Relaxed structures from a DFT study of one Ti atom on free-standing monolayer 1H-MoSe2 with O in place of one Se of the upper face

They can include metastable forms and reference structures, such as a clean host or a free molecule. Learned potentials proposed many of the starting structures, and made any amorphous part.

A slab (Mo27OSe53Ti, net moment 2 μB), relaxed in r2SCAN+rVV10:
82
Lattice="14.8664 8.5831 0 -14.8664 8.5831 0 0 0 17" pbc="T T F"
Se -0.031 0.097 6.637
Se -1.678 3.032 6.793
Se 1.631 3.093 6.755
Se 1.88 14.197 6.831
Se 5.181 14.157 6.849
Se 9.681 5.603 6.872
Se -3.316 5.766 6.942
Se 3.282 5.78 6.938
Se -0.028 5.861 6.899
Se -11.657 8.527 6.924
Se -1.685 8.647 6.948
Se 1.646 8.648 6.949
Se -9.973 11.404 6.93
Se -0.035 11.502 6.933
Se -1.914 14.196 6.859
Se -6.543 5.671 6.963
Se 6.516 5.681 6.958
Se -8.301 8.525 6.95
Se 8.29 8.522 6.977
Se 11.637 8.515 6.999
Se -5.004 8.569 6.956
Se 4.976 8.573 6.965
Se -6.712 11.375 6.958
Se -3.407 11.412 6.969
Se 3.375 11.41 6.959
Se 6.696 11.353 6.964
Se 9.946 11.39 6.95
Mo 1.496 1.325 8.433
Mo 1.347 16.04 8.408
Mo -1.524 1.23 8.463
Mo -0.024 3.934 8.521
Mo -3.273 3.838 8.581
Mo 3.239 3.837 8.565
Mo 6.507 3.766 8.613
Mo -8.21 6.607 8.614
Mo 8.167 6.593 8.626
Mo -4.947 6.674 8.621
Mo -1.67 6.736 8.593
Mo 1.624 6.734 8.59
Mo 4.914 6.674 8.621
Mo -9.974 9.496 8.577
Mo -6.677 9.481 8.62
Mo -3.368 9.526 8.617
Mo 3.327 9.533 8.618
Mo 6.649 9.476 8.634
Mo 9.971 9.491 8.61
Mo -0.021 9.599 8.601
Mo 5.073 12.34 8.615
Mo 8.322 12.344 8.623
Mo -5.097 12.35 8.621
Mo -1.733 12.363 8.602
Mo 1.676 12.366 8.575
Mo -3.644 15.038 8.597
Mo 3.634 14.984 8.562
Ti -1.252 15.829 8.563
O 0.029 0.156 9.458
Se -11.775 8.519 10.095
Se 11.772 8.535 10.137
Se 4.843 2.801 10.243
Se -0.023 5.792 10.237
Se 1.732 14.308 10.192
Se -1.6 2.935 10.256
Se 1.565 2.961 10.261
Se -6.55 5.677 10.281
Se -3.287 5.733 10.26
Se 3.249 5.732 10.251
Se 6.509 5.669 10.286
Se -8.343 8.536 10.26
Se 8.315 8.524 10.276
Se -5.001 8.568 10.286
Se -1.67 8.63 10.262
Se 1.632 8.628 10.259
Se 4.961 8.569 10.289
Se -6.721 11.376 10.282
Se -3.389 11.42 10.259
Se 3.337 11.443 10.251
Se 6.689 11.368 10.291
Se 9.989 11.393 10.263
Se -0.02 11.514 10.253
Se -1.866 14.225 10.328
Se 9.71 5.612 10.363
Se 5.12 14.186 10.353

A slab (Mo27OSe53Ti, net moment 2 μB), relaxed in r2SCAN+rVV10:
82
Lattice="14.8664 8.5831 0 -14.8664 8.5831 0 0 0 17" pbc="T T F"
Se -2.215 13.815 6.314
Se 0.105 0.181 6.884
Se 11.57 8.654 6.943
Se -1.646 2.929 7.045
Se 9.721 5.673 6.99
Se -3.451 11.26 7.037
Se 0.057 11.371 7.017
Se -4.973 2.88 7.081
Se 1.7 2.98 7.062
Se -9.867 5.712 7.147
Se -3.327 5.728 7.118
Se 3.304 5.739 7.148
Se 6.539 5.692 7.126
Se -0.004 5.757 7.109
Se -5.027 8.533 7.146
Se -1.69 8.551 7.101
Se 1.662 8.568 7.108
Se 4.951 8.58 7.12
Se 8.222 8.576 7.073
Se -6.697 11.389 7.134
Se 6.602 11.444 7.133
Se 3.318 11.459 7.134
Se -6.618 5.718 7.158
Se -8.311 8.571 7.197
Se -9.94 11.419 7.184
Se -11.585 8.574 7.269
Se 1.627 14.374 7.265
Ti -0.791 15.164 7.549
Mo 11.471 6.665 8.483
Mo -1.699 12.308 8.508
Mo -1.594 0.998 8.623
Mo -3.298 3.801 8.744
Mo 8.218 6.665 8.737
Mo -0.024 9.522 8.731
Mo 9.926 9.52 8.686
Mo -4.999 12.381 8.704
Mo 1.57 1.203 8.779
Mo 0.011 3.845 8.75
Mo 3.285 3.849 8.823
Mo 6.574 3.812 8.816
Mo -8.249 6.653 8.845
Mo -4.962 6.65 8.811
Mo -1.668 6.67 8.772
Mo 1.64 6.689 8.786
Mo 4.946 6.69 8.799
Mo -6.638 9.512 8.829
Mo -3.353 9.482 8.774
Mo 3.306 9.535 8.774
Mo 6.613 9.527 8.769
Mo 1.621 12.344 8.781
Mo 4.978 12.399 8.816
Mo 8.267 12.377 8.786
Mo -9.933 9.545 8.869
Mo 3.426 15.136 8.895
Mo 0.789 15.868 9.286
O 0.004 0.36 9.855
Se -1.438 14.454 9.867
Se 11.641 8.512 10.238
Se -3.278 11.488 10.316
Se -0.114 11.46 10.329
Se -4.892 14.324 10.31
Se -1.64 2.806 10.371
Se -3.292 5.681 10.438
Se -0.021 5.731 10.432
Se -11.703 8.588 10.449
Se -1.663 8.58 10.421
Se 1.623 8.607 10.422
Se 4.961 8.598 10.443
Se 8.305 8.57 10.386
Se 3.29 11.411 10.437
Se 9.942 11.383 10.395
Se -6.595 11.461 10.442
Se 4.933 2.881 10.501
Se 1.613 2.959 10.517
Se -6.578 5.678 10.476
Se 6.613 5.738 10.45
Se 3.292 5.765 10.466
Se -8.278 8.574 10.512
Se -4.967 8.563 10.475
Se 6.632 11.408 10.451
Se -9.813 5.664 10.554
Se 1.82 14.147 10.686

A slab (Mo27OSe53Ti, net moment 4 μB), relaxed in r2SCAN+rVV10:
82
Lattice="14.8664 8.5831 0 -14.8664 8.5831 0 0 0 17" pbc="T T F"
Se -14.419 8.37 6.25
Se -1.748 3.161 6.569
Se 1.662 2.902 6.711
Se -11.289 8.531 6.66
Se -9.805 5.673 6.83
Se 3.283 5.779 6.844
Se -0.016 5.864 6.807
Se -9.859 11.47 6.814
Se 1.735 14.208 6.761
Se -6.546 5.709 6.925
Se -3.332 5.786 6.923
Se 6.593 5.751 6.93
Se -8.137 8.574 6.858
Se -4.902 8.62 6.946
Se 4.928 8.604 6.91
Se -1.667 8.657 6.944
Se 1.615 8.654 6.909
Se 3.306 11.444 6.899
Se 6.628 11.431 6.932
Se -6.579 11.458 6.929
Se -0.059 11.515 6.943
Se 9.857 5.75 6.997
Se 8.26 8.581 7.023
Se 9.884 11.372 6.983
Se -3.286 11.521 6.994
Se -1.755 14.443 7.023
Se 11.71 8.668 7.478
Ti -0.804 1.227 7.697
Mo -12.988 9.436 8.209
Mo 3.297 3.814 8.427
Mo -0.026 3.92 8.372
Mo -11.483 6.675 8.409
Mo 0.211 15.386 8.361
Mo -3.337 3.835 8.533
Mo 6.586 3.814 8.546
Mo -8.22 6.679 8.532
Mo 1.621 6.707 8.525
Mo -9.837 9.529 8.454
Mo 1.656 12.436 8.541
Mo 4.965 12.408 8.548
Mo -6.605 3.822 8.609
Mo -4.938 6.71 8.604
Mo -1.642 6.71 8.561
Mo 4.901 6.684 8.553
Mo -6.578 9.541 8.578
Mo 6.542 9.536 8.605
Mo -3.29 9.59 8.63
Mo -0.014 9.599 8.597
Mo 3.276 9.56 8.57
Mo -4.99 12.409 8.639
Mo -1.643 12.515 8.628
Mo 8.186 6.653 8.666
Mo 11.321 6.608 8.824
Mo 9.772 9.559 8.788
O -14.569 8.638 9.241
Mo 13.164 8.502 9.558
Se -1.588 2.55 9.917
Se 1.613 2.744 9.946
Se 4.895 2.839 10.129
Se -11.538 8.587 10.061
Se 1.712 14.424 10.113
Se -3.265 5.712 10.226
Se -0.001 5.677 10.176
Se 3.241 5.666 10.156
Se 6.486 5.684 10.247
Se -9.909 5.757 10.159
Se -6.612 5.752 10.241
Se -8.263 8.587 10.187
Se 1.631 8.59 10.223
Se 4.873 8.574 10.239
Se -6.671 11.42 10.246
Se 0.017 11.531 10.249
Se 3.292 11.486 10.212
Se 6.573 11.469 10.245
Se -4.952 2.942 10.309
Se -4.944 8.61 10.271
Se -1.636 8.601 10.257
Se 8.056 8.569 10.338
Se -3.28 11.513 10.287
Se -1.512 14.6 10.272
Se -5.155 14.186 10.409
Se 11.03 8.415 10.75

A slab (Mo27OSe53Ti, net moment 2 μB), relaxed in r2SCAN+rVV10:
82
Lattice="14.8664 8.5831 0 -14.8664 8.5831 0 0 0 17" pbc="T T F"
Se -0.021 16.512 5.737
Ti -0.01 0.87 7.376
Se -1.657 2.818 7.892
Se 1.636 2.818 7.894
Se -6.625 5.727 7.944
Se -3.319 5.713 7.942
Se -0.011 5.717 7.928
Se 3.297 5.713 7.942
Se 6.604 5.727 7.945
Se 9.914 5.728 7.935
Se -11.644 8.581 7.917
Se -8.294 8.589 7.944
Se -4.967 8.592 7.947
Se -1.663 8.59 7.944
Se 1.642 8.589 7.944
Se 4.945 8.592 7.947
Se 8.273 8.589 7.945
Se 11.623 8.582 7.919
Se -9.912 11.436 7.934
Se -6.613 11.448 7.944
Se 6.592 11.447 7.945
Se 9.891 11.436 7.935
Se -3.298 11.468 7.944
Se -0.011 11.465 7.936
Se 3.276 11.468 7.944
Se 4.931 14.311 7.935
Se -1.628 14.362 7.911
Se 1.606 14.363 7.91
Mo -0.011 15.496 9.482
Mo -3.311 3.779 9.583
Mo -0.012 3.79 9.573
Mo 3.29 3.779 9.583
Mo 6.594 3.814 9.598
Mo -11.605 6.699 9.576
Mo -8.285 6.681 9.598
Mo -4.966 6.674 9.598
Mo -1.659 6.664 9.591
Mo 1.638 6.664 9.591
Mo 4.944 6.674 9.598
Mo 8.264 6.68 9.599
Mo 11.583 6.699 9.577
Mo -13.334 9.43 9.591
Mo 13.313 9.433 9.591
Mo -9.965 9.538 9.595
Mo -6.629 9.54 9.6
Mo -0.011 9.549 9.599
Mo 6.607 9.54 9.6
Mo 9.942 9.538 9.596
Mo -3.31 9.552 9.601
Mo 3.288 9.552 9.601
Mo -4.957 12.41 9.598
Mo -1.639 12.441 9.595
Mo 1.617 12.442 9.594
Mo 4.935 12.41 9.597
Mo 8.251 12.397 9.598
O -0.011 0.014 10.634
Se -1.618 2.799 11.238
Se 1.596 2.798 11.237
Se -3.309 5.692 11.243
Se -0.011 5.691 11.239
Se 3.287 5.692 11.243
Se 9.932 5.737 11.247
Se 4.913 14.32 11.246
Se -1.572 14.419 11.205
Se 1.55 14.419 11.204
Se -4.948 2.857 11.251
Se 4.926 2.857 11.251
Se -6.625 5.726 11.254
Se 6.603 5.726 11.254
Se -11.639 8.573 11.263
Se -8.297 8.59 11.251
Se -4.966 8.588 11.254
Se -1.661 8.581 11.251
Se 1.64 8.581 11.251
Se 4.944 8.588 11.254
Se 8.275 8.59 11.252
Se 11.617 8.573 11.263
Se -6.615 11.45 11.255
Se -3.292 11.476 11.253
Se -0.011 11.472 11.254
Se 3.27 11.477 11.253
Se 6.593 11.45 11.255

A slab (Mo27OSe53Ti, net moment 2 μB), relaxed in r2SCAN+rVV10:
82
Lattice="14.8664 8.5831 0 -14.8664 8.5831 0 0 0 17" pbc="T T F"
Se -14.774 8.56 6.637
Se 9.664 5.596 6.849
Se 11.351 8.435 6.83
Se -11.408 8.517 6.793
Se 1.857 14.203 6.754
Se -4.893 2.859 6.932
Se -1.62 3.139 6.859
Se -9.782 5.673 6.899
Se -6.541 5.715 6.947
Se 0.006 5.976 6.872
Se -8.221 8.568 6.942
Se 3.359 11.43 6.938
Se 6.661 11.413 6.949
Se -3.339 11.505 6.95
Se -0.009 11.514 6.93
Se -1.659 14.411 6.923
Se 1.551 2.827 6.999
Se 4.885 2.854 6.951
Se 3.23 5.721 6.977
Se 6.479 5.687 6.963
Se -3.285 5.823 6.97
Se 8.19 8.535 6.959
Se -4.949 8.628 6.955
Se 4.931 8.566 6.965
Se -1.665 8.704 6.958
Se 1.657 8.678 6.958
Se -6.689 11.41 6.963
Mo 13.212 7.974 8.408
Mo 0.394 15.204 8.433
Mo -11.454 6.633 8.521
Mo -13.046 9.285 8.463
Ti -0.541 1.748 8.565
Mo -6.548 3.798 8.601
Mo 3.229 3.781 8.61
Mo 6.524 3.783 8.623
Mo -3.298 3.897 8.603
Mo -0.026 4.215 8.598
Mo 11.154 6.523 8.562
Mo 8.145 6.599 8.615
Mo -8.203 6.657 8.593
Mo -4.938 6.733 8.616
Mo 4.877 6.666 8.634
Mo -1.628 6.818 8.62
Mo 1.621 6.793 8.626
Mo -9.912 9.495 8.581
Mo -6.619 9.527 8.62
Mo 6.588 9.514 8.617
Mo 9.868 9.529 8.575
Mo -3.323 9.621 8.619
Mo 0.003 9.643 8.612
Mo 3.318 9.569 8.621
Mo -5.045 12.386 8.614
Mo 1.698 12.439 8.564
Mo 5.014 12.389 8.59
Mo -1.661 12.469 8.577
O 0.115 17.059 9.458
Se 1.5 2.7 10.138
Se -1.607 14.517 10.094
Se -9.844 5.704 10.236
Se 11.521 8.508 10.192
Se 8.238 8.551 10.25
Se -0.001 11.567 10.242
Se -4.89 2.84 10.253
Se 4.867 2.815 10.264
Se -1.619 3.084 10.33
Se -6.563 5.711 10.261
Se 3.219 5.699 10.276
Se 6.495 5.685 10.291
Se -3.288 5.804 10.258
Se -11.531 8.498 10.256
Se -8.263 8.559 10.259
Se -4.951 8.626 10.286
Se 4.935 8.582 10.289
Se -1.659 8.712 10.281
Se 1.65 8.691 10.285
Se -6.681 11.414 10.281
Se 6.651 11.435 10.259
Se -3.308 11.535 10.259
Se 3.334 11.483 10.25
Se 1.776 14.326 10.261
Se 9.72 5.634 10.353
Se 0 5.947 10.363

A slab (Mo27OSe53Ti, net moment 2 μB), relaxed in r2SCAN+rVV10:
82
Lattice="14.8664 8.5831 0 -14.8664 8.5831 0 0 0 17" pbc="T T F"
Se 0.445 16.654 6.442
Se -1.879 3.517 6.619
Ti -0.862 1.404 6.944
Se 1.537 2.788 6.955
Se -11.451 8.506 7.019
Se 3.277 5.719 7.109
Se -0.029 5.843 7.101
Se -9.92 11.434 7.097
Se 9.835 11.475 7.126
Se 1.729 14.108 7.111
Se 4.99 14.249 7.146
Se -1.651 14.253 7.123
Se 6.614 5.73 7.152
Se -6.634 5.752 7.187
Se 9.945 5.752 7.175
Se -3.426 5.9 7.174
Se -8.245 8.582 7.165
Se -4.987 8.642 7.206
Se -1.686 8.636 7.19
Se 1.639 8.596 7.182
Se 4.948 8.566 7.17
Se 8.28 8.594 7.167
Se -0.007 11.41 7.192
Se 3.316 11.386 7.186
Se 6.587 11.425 7.177
Se -6.612 11.462 7.172
Se -3.315 11.454 7.197
Se 11.79 8.735 7.329
Mo -13.252 9.32 8.519
Mo -0.136 3.857 8.625
Mo 3.228 3.758 8.695
Mo -3.399 3.91 8.727
Mo 0.087 15.209 8.653
Mo 3.31 15.215 8.747
Mo 6.572 3.816 8.795
Mo 4.933 6.643 8.798
Mo -8.289 6.678 8.833
Mo -1.688 6.72 8.815
Mo 1.633 6.661 8.795
Mo 8.275 6.687 8.82
Mo -9.947 9.527 8.765
Mo 3.305 9.503 8.848
Mo 6.605 9.514 8.828
Mo -6.64 9.573 8.85
Mo 9.908 9.607 8.814
Mo 1.668 12.328 8.85
Mo -4.967 12.425 8.837
Mo -1.641 12.401 8.838
Mo 4.947 12.371 8.841
Mo 8.226 12.412 8.826
Mo -3.239 15.265 8.824
Mo -5.023 6.748 8.873
Mo -0.017 9.528 8.858
Mo -3.328 9.567 8.871
Mo -1.381 0.814 9.149
O 0.183 16.987 9.682
Se 1.504 2.697 10.209
Se -1.696 2.93 10.374
Se 4.853 2.855 10.4
Se 3.256 5.619 10.412
Se -0.03 5.661 10.409
Se -11.679 8.567 10.362
Se 1.641 14.315 10.422
Se -1.546 14.371 10.435
Se -4.956 2.91 10.455
Se -6.66 5.73 10.509
Se -3.345 5.747 10.468
Se 6.593 5.715 10.458
Se 9.942 5.756 10.479
Se 1.642 8.533 10.494
Se 4.958 8.528 10.485
Se -8.331 8.606 10.474
Se -5.001 8.64 10.535
Se -1.672 8.584 10.517
Se 8.283 8.595 10.476
Se -0.009 11.433 10.516
Se 3.313 11.405 10.519
Se 6.6 11.423 10.492
Se -6.653 11.488 10.487
Se -3.312 11.491 10.509
Se 4.915 14.305 10.472
Se 11.533 8.571 10.558
